Relaxed surfaces of Mg3Si2Se6 (P-31c)

Miller indices refer to the conventional cell with roughly a = 6.5 Å, c = 13.6 Å. A slab's termination, or an adsorbate's site, needn't be the most stable one. Unless it was free, the lattice is the bulk crystal's, which may come from another functional.

A (0001) slab (12 Mg, 24 Se and 8 Si atoms), relaxed in r2SCAN+rVV10 with the first 22 atoms held:
44
Lattice="6.5027 0 0 0 11.263 0 0 0 27.9387" pbc="T T F"
Mg 3.251 1.877 10.638
Mg 0 7.509 10.638
Si 0 0 11.713
Si 3.251 5.632 11.713
Se 5.421 1.922 12.281
Se 2.128 3.734 12.281
Se 5.456 5.607 12.281
Se 2.17 7.553 12.281
Se 5.379 9.365 12.281
Se 2.205 11.239 12.281
Mg 0 3.754 13.969
Mg 3.251 9.386 13.969
Se 1.082 1.922 15.657
Se 4.375 3.734 15.657
Se 1.046 5.607 15.657
Se 4.333 7.553 15.657
Se 1.123 9.365 15.657
Se 4.298 11.239 15.657
Si 0 0 16.226
Si 3.251 5.632 16.226
Mg 3.251 1.877 17.301
Mg 0 7.509 17.301
Mg 0.028 7.528 7.704
Se 4.284 0.045 8.812
Se 1.148 1.88 8.838
Se 4.334 3.682 8.769
Se 1.091 5.571 8.803
Se 4.272 7.547 8.767
Se 1.115 9.426 8.855
Si 6.431 0.099 9.432
Si 3.328 5.544 9.415
Mg 6.447 3.642 10.433
Mg 3.32 9.5 10.503
Mg 6.434 3.869 17.436
Mg 3.307 9.274 17.505
Si 3.323 5.731 18.507
Si 6.427 11.176 18.524
Se 2.137 3.794 19.083
Se 5.47 5.677 19.126
Se 2.103 7.512 19.101
Se 2.161 11.203 19.136
Se 5.482 1.916 19.172
Se 5.42 9.313 19.169
Mg 3.223 1.896 20.235

A (0001) slab (12 Mg, 24 Se and 8 Si atoms), relaxed in r2SCAN+rVV10 with the first 23 atoms held:
44
Lattice="6.5027 0 0 0 11.263 0 0 0 27.9387" pbc="T T F"
Mg 0.028 7.528 6.454
Se 4.334 3.682 7.519
Se 4.272 7.547 7.517
Se 4.284 0.045 7.562
Se 1.148 1.88 7.588
Se 1.091 5.571 7.553
Se 1.115 9.426 7.605
Si 6.431 0.099 8.182
Si 3.328 5.544 8.165
Mg 6.447 3.642 9.183
Mg 3.32 9.5 9.253
Mg 3.251 1.877 9.388
Mg 0 7.509 9.388
Si 0 0 10.463
Si 3.251 5.632 10.463
Se 5.421 1.922 11.031
Se 2.128 3.734 11.031
Se 5.456 5.607 11.031
Se 2.17 7.553 11.031
Se 5.379 9.365 11.031
Se 2.205 11.239 11.031
Mg 0 3.754 12.719
Mg 3.251 9.386 12.719
Se 1.019 1.926 14.426
Se 4.357 3.744 14.35
Se 1.038 5.648 14.393
Se 4.393 7.54 14.38
Se 4.301 11.198 14.436
Se 1.135 9.343 14.461
Si 3.247 5.657 14.945
Si 0.004 11.231 15.001
Mg 3.215 1.893 15.848
Mg 6.42 3.866 16.156
Mg 0.042 7.499 16.274
Mg 3.343 9.248 16.253
Si 3.334 5.709 17.232
Si 6.446 11.178 17.296
Se 2.144 3.779 17.76
Se 5.534 1.924 17.926
Se 5.469 5.62 17.9
Se 2.173 7.501 17.907
Se 2.183 11.179 17.856
Se 5.422 9.33 17.973
Mg 3.25 1.887 18.891

A (0001) slab with CO added as an adsorbate (1 C, 12 Mg, 1 O, 24 Se and 8 Si atoms), relaxed in r2SCAN+rVV10 with the first 23 atoms held:
46
Lattice="6.5027 0 0 0 11.263 0 0 0 27.9387" pbc="T T F"
Mg 0.028 7.528 6.454
Se 4.334 3.682 7.519
Se 4.272 7.547 7.517
Se 4.284 0.045 7.562
Se 1.148 1.88 7.588
Se 1.091 5.571 7.553
Se 1.115 9.426 7.605
Si 6.431 0.099 8.182
Si 3.328 5.544 8.165
Mg 6.447 3.642 9.183
Mg 3.32 9.5 9.253
Mg 3.251 1.877 9.388
Mg 0 7.509 9.388
Si 0 0 10.463
Si 3.251 5.632 10.463
Se 5.421 1.922 11.031
Se 2.128 3.734 11.031
Se 5.456 5.607 11.031
Se 2.17 7.553 11.031
Se 5.379 9.365 11.031
Se 2.205 11.239 11.031
Mg 0 3.754 12.719
Mg 3.251 9.386 12.719
Se 4.351 3.742 14.346
Se 1.029 1.924 14.423
Se 1.034 5.65 14.39
Se 4.39 7.543 14.386
Se 4.301 11.201 14.434
Se 1.136 9.342 14.461
Si 3.245 5.656 14.941
Si 0.005 11.233 14.992
Mg 3.225 1.888 15.875
Mg 6.414 3.863 16.15
Mg 0.034 7.499 16.274
Mg 3.333 9.259 16.258
Si 3.319 5.703 17.228
Si 6.443 11.184 17.287
Se 2.131 3.774 17.741
Se 5.496 1.921 17.883
Se 5.454 5.612 17.906
Se 2.165 7.5 17.908
Se 2.172 11.192 17.864
Se 5.415 9.336 17.971
Mg 3.235 1.89 18.952
C 3.543 3.122 20.847
O 3.728 3.921 21.613
